Relaxed crystal structures

MnNiAl2 (Fm-3m), no spin, relaxed in r2SCAN:
{"group": "Fm-3m", "cell": {"a": 5.735}, "sites": [["Mn", "4a", 0, 0, 0], ["Ni", "4b", 0.5, 0.5, 0.5], ["Al", "8c", 0.25, 0.25, 0.25]]}

MnIrAl2 (I4/mmm), relaxed in r2SCAN:
{"group": "I4/mmm", "cell": {"a": 4.047, "c": 6.676}, "sites": [["Mn", "2a", 0, 0, 0], ["Ir", "2b", 0, 0, 0.5], ["Al", "4d", 0, 0.5, 0.25]]}
